Relaxed structures: Im-3m Li(100) on Fm-3m Cu(100)

1 cell of Li(100) on 2 of Cu(100), with [010] along [001]; the film is strained by +2.8% and +2.8% in the plane and −3.7% along its normal. The learned potential PET-MAD placed the film on the substrate, for up to three pairs of terminations. DFT then relaxed up to 6 Å on each side of the interface, with the rest of the substrate held and the rest of the film rigid, and the same atoms of each slab alone.

The interface (Cu14Li7), relaxed in r2SCAN+rVV10:
21
Lattice="2.5239 2.5239 0 -2.5239 2.5239 0 0 0 34.56" pbc="T T F"
Cu 0 2.523 6.523
Cu 0 5.047 6.523
Cu -1.263 3.784 8.241
Cu 1.261 3.784 8.241
Cu 0.001 0.001 10.019
Cu 0.001 2.525 10.019
Cu -1.262 1.262 11.773
Cu 1.262 1.262 11.773
Cu -2.522 2.523 13.526
Cu 0.002 2.523 13.527
Cu -1.26 1.261 15.288
Cu -1.259 3.785 15.292
Cu 0.001 0.002 17.055
Cu 0 2.524 17.056
Li 1.26 3.784 18.76
Li -1.255 3.783 19.318
Li -1.212 1.249 21.475
Li -1.209 3.772 23.043
Li -1.211 1.25 24.669
Li -1.212 3.779 26.262
Li -1.215 1.256 28.037

The strained slab of Im-3m Li(100) alone (Li7), relaxed in r2SCAN+rVV10:
7
Lattice="2.5239 2.5239 0 -2.5239 2.5239 0 0 0 23.04" pbc="T T F"
Li -1.213 1.254 6.433
Li -1.212 3.777 8.233
Li -1.21 1.25 9.901
Li -1.209 3.772 11.522
Li -1.211 1.25 13.148
Li -1.212 3.779 14.741
Li -1.215 1.256 16.516
